Relaxed crystal structures

Na4Ti5O12 (P-3), relaxed in r2SCAN:
{"group": "P-3", "cell": {"a": 5.314, "c": 9.537}, "sites": [["Na", "2c", 0, 0, 0.3109], ["Na", "2d", "1/3", "2/3", 0.1013], ["Ti", "1a", 0, 0, 0], ["Ti", "2d", "1/3", "2/3", 0.4715], ["Ti", "2d", "1/3", "2/3", 0.783], ["O", "6g", 0.0158, 0.4289, 0.6223], ["O", "6g", 0.0976, 0.7654, 0.8788]]}

NaYTiO4 (P-421m), relaxed in r2SCAN:
{"group": "P-42_1m", "cell": {"a": 5.335, "c": 12.275}, "sites": [["Na", "4e", 0.2529, 0.7529, 0.5871], ["Y", "4e", 0.2727, 0.7727, 0.8936], ["Ti", "4e", 0.2572, 0.7572, 0.2627], ["O", "4d", 0, 0, 0.2251], ["O", "2c", 0, 0.5, 0.2546], ["O", "2c", 0, 0.5, 0.7955], ["O", "4e", 0.1942, 0.6942, 0.0642], ["O", "4e", 0.2871, 0.7871, 0.403]]}

Na4ZrTi4O12 (P-3), relaxed in r2SCAN:
{"group": "P-3", "cell": {"a": 5.376, "c": 9.723}, "sites": [["Na", "2c", 0, 0, 0.3167], ["Na", "2d", "1/3", "2/3", 0.1142], ["Zr", "1a", 0, 0, 0], ["Ti", "2d", "1/3", "2/3", 0.4714], ["Ti", "2d", "1/3", "2/3", 0.7772], ["O", "6g", 0.0155, 0.4288, 0.6193], ["O", "6g", 0.0879, 0.7477, 0.8699]]}

Na5TiNb3O12 (P3), relaxed in r2SCAN:
{"group": "P3", "cell": {"a": 5.526, "c": 9.584}, "sites": [["Nb", "1a", 0, 0, 0.005], ["Na", "1a", 0, 0, 0.3779], ["Na", "1a", 0, 0, 0.6914], ["Na", "1b", "1/3", "2/3", 0.1388], ["Ti", "1b", "1/3", "2/3", 0.4737], ["Nb", "1b", "1/3", "2/3", 0.7611], ["Nb", "1c", "2/3", "1/3", 0.2445], ["Na", "1c", "2/3", "1/3", 0.5528], ["Na", "1c", "2/3", "1/3", 0.9141], ["O", "3d", 0.0848, 0.3942, 0.5993], ["O", "3d", -0.0023, 0.5711, 0.3436], ["O", "3d", 0.0894, 0.7561, 0.8624], ["O", "3d", 0.9019, 0.2363, 0.102]]}

NaMgNbO4 (P3), relaxed in r2SCAN:
{"group": "P3", "cell": {"a": 5.375, "c": 9.717}, "sites": [["Nb", "1a", 0, 0, 0.98], ["Mg", "1a", 0, 0, 0.2866], ["Na", "1a", 0, 0, 0.5964], ["Na", "1b", "1/3", "2/3", 0.0743], ["Mg", "1b", "1/3", "2/3", 0.4419], ["Nb", "1b", "1/3", "2/3", 0.7408], ["Nb", "1c", "2/3", "1/3", 0.2348], ["Mg", "1c", "2/3", "1/3", 0.5229], ["Na", "1c", "2/3", "1/3", 0.8284], ["O", "3d", 0.0123, 0.416, 0.6367], ["O", "3d", 0.9605, 0.6318, 0.3741], ["O", "3d", 0.084, 0.7466, 0.8865], ["O", "3d", 0.9203, 0.2426, 0.1321]]}

Na5HfNb3O12 (P3), relaxed in r2SCAN:
{"group": "P3", "cell": {"a": 5.564, "c": 9.708}, "sites": [["Nb", "1a", 0, 0, 0.005], ["Na", "1a", 0, 0, 0.3207], ["Na", "1a", 0, 0, 0.6968], ["Na", "1b", "1/3", "2/3", 0.1091], ["Hf", "1b", "1/3", "2/3", 0.4725], ["Nb", "1b", "1/3", "2/3", 0.7674], ["Nb", "1c", "2/3", "1/3", 0.2436], ["Na", "1c", "2/3", "1/3", 0.5533], ["Na", "1c", "2/3", "1/3", 0.916], ["O", "3d", 0.0657, 0.4067, 0.6335], ["O", "3d", -0.0123, 0.576, 0.3609], ["O", "3d", 0.0992, 0.7681, 0.8889], ["O", "3d", 0.8963, 0.2297, 0.1232]]}

Na4Ti4SnO12 (P3), relaxed in r2SCAN:
{"group": "P3", "cell": {"a": 5.342, "c": 9.721}, "sites": [["Ti", "1a", 0, 0, 0.01], ["Na", "1a", 0, 0, 0.3111], ["Na", "1a", 0, 0, 0.7008], ["Na", "1b", "1/3", "2/3", 0.0871], ["Ti", "1b", "1/3", "2/3", 0.4802], ["Ti", "1b", "1/3", "2/3", 0.7917], ["Sn", "1c", "2/3", "1/3", 0.2328], ["Ti", "1c", "2/3", "1/3", 0.5413], ["Na", "1c", "2/3", "1/3", 0.9154], ["O", "3d", 0.0176, 0.4277, 0.624], ["O", "3d", 0.9841, 0.5767, 0.3862], ["O", "3d", 0.0957, 0.7625, 0.8808], ["O", "3d", 0.9257, 0.2474, 0.1213]]}

Na3AlTa2O8 (Pmc21), relaxed in r2SCAN:
{"group": "Pmc2_1", "cell": {"a": 10.799, "b": 5.579, "c": 5.511}, "sites": [["Al", "2a", 0, 0.6651, 0.95], ["O", "2a", 0, 0.5843, 0.6432], ["O", "4c", 0.1402, 0.8176, 0.0102], ["Ta", "4c", 0.3194, 0.75, -0.0109], ["O", "4c", 0.3435, 0.9721, 0.2739], ["O", "4c", 0.2982, 0.528, 0.7179], ["O", "2b", 0.5, 0.6865, 0.9885], ["Na", "4c", 0.1639, 0.7746, 0.4675], ["Na", "2b", 0.5, 0.7505, 0.5041]]}

NaZnNbO4 (P3), relaxed in r2SCAN:
{"group": "P3", "cell": {"a": 5.392, "c": 9.754}, "sites": [["Nb", "1a", 0, 0, 0.98], ["Zn", "1a", 0, 0, 0.298], ["Na", "1a", 0, 0, 0.5899], ["Na", "1b", "1/3", "2/3", 0.0716], ["Zn", "1b", "1/3", "2/3", 0.42], ["Nb", "1b", "1/3", "2/3", 0.7393], ["Nb", "1c", "2/3", "1/3", 0.2312], ["Zn", "1c", "2/3", "1/3", 0.5296], ["Na", "1c", "2/3", "1/3", 0.8298], ["O", "3d", 0.0072, 0.4066, 0.645], ["O", "3d", 0.9635, 0.6328, 0.3766], ["O", "3d", 0.0845, 0.747, 0.8906], ["O", "3d", 0.9216, 0.2476, 0.1345]]}

Na5TiNb3O12 (P3), relaxed in PBEsol:
{"group": "P3", "cell": {"a": 5.535, "c": 9.551}, "sites": [["Nb", "1a", 0, 0, 0.003], ["Na", "1a", 0, 0, 0.3465], ["Na", "1a", 0, 0, 0.6866], ["Na", "1b", "1/3", "2/3", 0.1349], ["Ti", "1b", "1/3", "2/3", 0.4749], ["Nb", "1b", "1/3", "2/3", 0.7613], ["Nb", "1c", "2/3", "1/3", 0.2448], ["Na", "1c", "2/3", "1/3", 0.5521], ["Na", "1c", "2/3", "1/3", 0.9134], ["O", "3d", 0.0817, 0.4007, 0.6044], ["O", "3d", -0.0009, 0.5648, 0.3464], ["O", "3d", 0.0952, 0.7633, 0.866], ["O", "3d", 0.896, 0.2293, 0.106]]}
